Relaxed structures: I41md TaP(001) on P-421c Pd4Se(001)

5 cells of TaP(001) on 2 of Pd4Se(001), with [120] along [110]; the film is strained by +0.2% and +0.2% in the plane and +0.0% along its normal. The learned potential PET-MAD placed the film on the substrate, for up to three pairs of terminations. DFT then relaxed up to 6 Å on each side of the interface, with the rest of the substrate held and the rest of the film rigid, and the same atoms of each slab alone.

The interface (25 P, 40 Pd, 10 Se and 25 Ta atoms), relaxed in r2SCAN+rVV10:
100
Lattice="5.255 5.255 0 -5.255 5.255 0 0 0 40.32" pbc="T T F"
Se -2.629 2.629 6.587
Se 2.626 2.629 6.587
Pd -3.765 4.529 7.61
Pd 1.49 4.529 7.61
Pd -1.479 5.993 7.609
Pd 3.776 5.993 7.609
Pd 1.197 1.897 8.448
Pd -1.19 3.366 8.444
Pd 1.197 7.152 8.448
Pd -1.19 8.622 8.444
Se 0 0.002 9.444
Se 0 5.257 9.444
Pd -3.296 4.01 10.328
Pd 1.959 4.01 10.328
Pd -1.959 6.507 10.327
Pd 3.296 6.507 10.327
Pd 0.676 1.411 11.372
Pd -0.677 3.844 11.375
Pd 0.676 6.666 11.372
Pd -0.677 9.099 11.375
Se -2.628 2.627 12.255
Se 2.627 2.628 12.255
Pd -3.845 4.581 13.135
Pd 1.41 4.581 13.135
Pd -1.41 5.929 13.135
Pd 3.845 5.929 13.135
Pd 1.218 1.953 14.213
Pd -1.218 3.302 14.213
Pd 1.218 7.208 14.213
Pd -1.218 8.557 14.213
Se 0.034 5.196 15.133
Se 5.084 5.365 15.152
Pd -3.247 4.261 15.715
Pd -1.862 6.582 15.924
Pd 2.013 3.973 16.019
Pd 3.206 6.403 16.305
Pd -0.681 3.418 16.931
Pd -0.498 8.973 16.958
Pd 0.442 6.314 17.349
Se 1.823 2.077 17.612
Se 2 8.222 17.694
Pd -2.054 5.251 18.444
Pd -0.131 0.942 18.571
Pd 1.044 4.131 18.852
Pd 2.505 6.332 19.257
Pd 3.71 4.005 19.391
Pd 1.139 9.25 19.916
Pd -1.189 3.156 19.978
Pd -0.179 6.415 19.99
Pd -3.185 7.118 20.063
Ta -0.174 0.859 21.468
Ta 0.959 4.134 21.516
Ta -2.154 5.116 21.595
Ta 2.035 7.238 21.629
Ta -1.147 8.302 21.664
P 1.94 1.981 22.5
P -1.092 3.004 22.506
P 3.039 5.139 22.52
P -0.086 6.19 22.547
P 0.976 9.347 22.523
Ta 2.527 3.554 24.391
Ta -0.621 4.596 24.398
Ta -3.773 5.657 24.383
Ta 3.579 6.709 24.394
Ta 0.432 7.769 24.414
P 0.429 2.5 25.347
P -2.719 3.558 25.349
P -1.676 6.705 25.343
P -0.624 9.866 25.349
P 1.476 5.653 25.351
Ta -1.148 3.03 27.237
Ta 3.057 5.132 27.237
Ta -0.097 6.183 27.237
Ta -3.25 7.234 27.237
Ta 0.954 9.336 27.237
P -0.095 0.928 28.18
P 0.956 4.081 28.18
P -2.197 5.132 28.18
P 2.007 7.234 28.18
P -1.146 8.285 28.18
Ta 0.435 2.503 30.053
Ta -2.718 3.554 30.053
Ta 1.486 5.656 30.053
Ta -1.667 6.707 30.053
Ta -0.616 9.86 30.053
P 2.537 3.554 31.017
P -0.617 4.605 31.017
P -3.77 5.656 31.017
P 3.587 6.707 31.017
P 0.434 7.758 31.017
Ta -0.091 0.918 32.956
Ta 0.96 4.072 32.956
Ta -2.193 5.123 32.956
Ta 2.011 7.225 32.956
Ta -1.142 8.276 32.956
P -1.144 3.022 33.867
P 3.06 5.124 33.867
P -0.093 6.175 33.867
P -3.246 7.226 33.867
P 0.958 9.328 33.867

The strained slab of I41md TaP(001) alone (25 P and 25 Ta atoms), relaxed in r2SCAN+rVV10:
50
Lattice="5.255 5.255 0 -5.255 5.255 0 0 0 25.6" pbc="T T F"
Ta -0.124 0.904 6.653
Ta 0.927 4.057 6.653
Ta -2.226 5.108 6.653
Ta 1.978 7.21 6.653
Ta -1.175 8.261 6.653
P -1.175 3.006 7.442
P 3.029 5.108 7.442
P -0.124 6.159 7.442
P -3.277 7.21 7.442
P 0.927 9.312 7.442
Ta 2.503 3.532 9.362
Ta -0.65 4.583 9.362
Ta -3.803 5.634 9.362
Ta 3.554 6.685 9.362
Ta 0.401 7.736 9.362
P 0.401 2.481 10.31
P -2.752 3.532 10.31
P 1.452 5.634 10.31
P -1.701 6.685 10.31
P -0.65 9.838 10.31
Ta -1.175 3.006 12.193
Ta 3.029 5.108 12.193
Ta -0.124 6.159 12.193
Ta -3.277 7.21 12.193
Ta 0.927 9.312 12.193
P -0.123 0.904 13.137
P 0.928 4.057 13.137
P -2.225 5.108 13.137
P 1.979 7.21 13.137
P -1.174 8.261 13.137
Ta 0.407 2.479 15.01
Ta -2.746 3.53 15.01
Ta 1.458 5.632 15.01
Ta -1.695 6.683 15.01
Ta -0.644 9.836 15.01
P 2.509 3.53 15.974
P -0.644 4.581 15.974
P -3.797 5.632 15.974
P 3.56 6.683 15.974
P 0.407 7.734 15.974
Ta -0.119 0.894 17.912
Ta 0.932 4.047 17.912
Ta -2.221 5.098 17.912
Ta 1.983 7.2 17.912
Ta -1.17 8.251 17.912
P -1.172 2.998 18.824
P 3.032 5.1 18.824
P -0.121 6.151 18.824
P -3.274 7.202 18.824
P 0.93 9.304 18.824

The interface (25 P, 40 Pd, 10 Se and 25 Ta atoms), relaxed in r2SCAN+rVV10:
100
Lattice="5.255 5.255 0 -5.255 5.255 0 0 0 40.32" pbc="T T F"
Pd 1.288 2.043 6.837
Pd -1.264 3.22 6.849
Pd 1.288 7.298 6.837
Pd -1.264 8.475 6.849
Se 0.007 0.009 7.162
Se 0.007 5.264 7.162
Pd -1.829 6.341 8.349
Pd 3.426 6.341 8.349
Pd -3.423 4.169 8.353
Pd 1.832 4.169 8.353
Pd 0.707 1.38 9.42
Pd -0.705 3.876 9.431
Pd 0.707 6.635 9.42
Pd -0.705 9.131 9.431
Se -2.627 7.881 10.221
Se 2.628 7.881 10.221
Pd -3.833 4.564 11.182
Pd 1.421 4.564 11.182
Pd -1.413 5.952 11.181
Pd 3.842 5.952 11.181
Pd 1.218 1.953 12.221
Pd -1.218 3.302 12.221
Pd 1.218 7.208 12.221
Pd -1.218 8.557 12.221
Se 0 0 13.101
Se 0 5.255 13.101
Pd -3.302 4.037 13.981
Pd 1.953 4.037 13.981
Pd -1.953 6.473 13.981
Pd 3.302 6.473 13.981
Pd 0.654 1.503 14.936
Pd -0.717 9.06 15.042
Pd -0.685 3.942 15.116
Pd 0.684 6.674 15.097
Se -2.566 2.642 15.915
Se -2.596 7.823 16.017
Pd -3.893 4.643 16.612
Pd 3.797 5.888 16.773
Pd 1.389 4.58 16.856
Pd -1.316 5.969 17.011
Pd 0.844 1.935 17.631
Pd 1.415 7.365 17.883
Pd -1.115 8.56 18
Se -0.244 4.308 18.702
Se 0.016 10.473 19.01
Pd -2.818 4.621 19.093
Pd -1.436 2.241 19.193
Pd 2.489 5.197 19.358
Pd 2.256 2.26 19.777
Pd -0.222 6.604 19.757
Ta 1.983 7.564 21.216
Ta -0.048 1.228 21.33
Ta 0.915 4.391 21.268
Ta -1.145 8.634 21.346
Ta -2.172 5.452 21.43
P -1.155 3.324 22.213
P -4.281 4.38 22.237
P 3.021 5.485 22.198
P 2.008 2.301 22.278
P -0.076 6.515 22.269
Ta -1.663 1.765 24.114
Ta 2.539 3.887 24.115
Ta -0.616 4.916 24.127
Ta -3.766 5.965 24.145
Ta 0.432 8.08 24.136
P 0.439 2.824 25.076
P -2.716 3.865 25.081
P 4.636 4.924 25.079
P 1.488 5.975 25.076
P -1.668 7.026 25.079
Ta 2.012 2.293 26.966
Ta -1.141 3.344 26.966
Ta -4.294 4.395 26.966
Ta 3.063 5.446 26.966
Ta -0.09 6.497 26.966
P -0.088 1.242 27.91
P 0.963 4.395 27.91
P -2.19 5.446 27.91
P 2.014 7.548 27.91
P -1.139 8.599 27.91
Ta 0.442 2.817 29.783
Ta -2.711 3.868 29.783
Ta 4.646 4.919 29.783
Ta 1.493 5.97 29.783
Ta -1.66 7.021 29.783
P -1.661 1.766 30.747
P 2.543 3.868 30.747
P -0.61 4.919 30.747
P -3.763 5.97 30.747
P 0.441 8.072 30.747
Ta -0.084 1.232 32.685
Ta 0.967 4.385 32.685
Ta -2.186 5.436 32.685
Ta 2.018 7.538 32.685
Ta -1.135 8.589 32.685
P 2.015 2.285 33.597
P -1.138 3.336 33.597
P -4.291 4.387 33.597
P 3.066 5.438 33.597
P -0.087 6.489 33.597

The interface (25 P, 40 Pd, 10 Se and 25 Ta atoms), relaxed in r2SCAN+rVV10:
100
Lattice="5.255 5.255 0 -5.255 5.255 0 0 0 40.32" pbc="T T F"
Pd -3.712 4.438 6.761
Pd 1.543 4.438 6.761
Pd -1.545 6.067 6.765
Pd 3.71 6.067 6.765
Pd 1.262 1.92 7.596
Pd -1.266 3.332 7.594
Pd 1.262 7.175 7.596
Pd -1.266 8.587 7.594
Se -0.001 5.252 8.42
Se -0.001 10.507 8.42
Pd -3.305 4.004 9.42
Pd 1.95 4.004 9.42
Pd -1.95 6.51 9.419
Pd 3.305 6.51 9.419
Pd 0.676 1.39 10.448
Pd 0.676 6.645 10.448
Pd -0.677 3.865 10.452
Pd -0.677 9.12 10.452
Se -2.628 7.881 11.347
Se 2.627 7.881 11.347
Pd -3.845 4.581 12.204
Pd 1.41 4.581 12.204
Pd -1.41 5.929 12.204
Pd 3.845 5.929 12.204
Pd 1.218 1.953 13.283
Pd -1.218 3.302 13.283
Pd 1.218 7.208 13.283
Pd -1.218 8.557 13.283
Se 0 0 14.163
Se 0 5.255 14.163
Pd -1.957 6.469 14.891
Pd 2.004 4.085 15.023
Pd 3.336 6.548 14.951
Pd -3.265 4.06 15.055
Pd -0.597 3.625 16.077
Pd -0.529 8.804 16.06
Pd 0.655 1.164 16.322
Pd 0.68 6.305 16.354
Se -2.634 7.848 16.813
Se 2.479 7.867 16.951
Pd 3.369 5.546 17.458
Pd -1.884 5.663 17.495
Pd 1.264 3.918 18.251
Pd -1.189 8.014 19.003
Pd -3.372 3.93 19.209
Pd 1.152 6.56 19.175
Pd -1.241 2.235 19.276
Se 4.949 5.083 19.31
Se -0.683 4.727 19.36
Pd -3.543 6.857 19.607
Ta 3.262 4.185 21.265
Ta 0.112 3.161 21.436
Ta -0.979 6.353 21.355
Ta 2.157 7.439 21.384
Ta -4.131 5.249 21.559
P -1.01 1.078 22.336
P 1.164 5.276 22.279
P -3.058 7.388 22.334
P 0.041 8.418 22.349
P -1.993 4.253 22.363
Ta -1.488 2.645 24.236
Ta 1.664 3.71 24.221
Ta -2.536 5.818 24.248
Ta 0.607 6.85 24.214
Ta -0.441 10.015 24.233
P 0.613 1.606 25.178
P -3.591 3.703 25.176
P -0.434 4.755 25.175
P 2.705 5.807 25.174
P -1.488 7.914 25.179
Ta -0.965 1.079 27.065
Ta -2.016 4.232 27.065
Ta 1.137 5.284 27.065
Ta -3.067 7.385 27.065
Ta 0.086 8.436 27.065
P 0.085 3.181 28.009
P 3.238 4.233 28.009
P -4.119 5.283 28.009
P -0.966 6.334 28.009
P 2.187 7.385 28.009
Ta 0.606 1.603 29.882
Ta -3.598 3.705 29.882
Ta -0.445 4.756 29.882
Ta 2.708 5.807 29.882
Ta -1.496 7.909 29.882
P -1.496 2.655 30.846
P 1.657 3.706 30.846
P -2.547 5.808 30.846
P 0.606 6.859 30.846
P -0.445 10.012 30.846
Ta 0.081 3.172 32.785
Ta 3.234 4.223 32.785
Ta -4.123 5.274 32.785
Ta -0.97 6.325 32.785
Ta 2.183 7.376 32.785
P -0.968 1.071 33.696
P -2.019 4.224 33.696
P 1.134 5.275 33.696
P -3.07 7.377 33.696
P 0.083 8.428 33.696
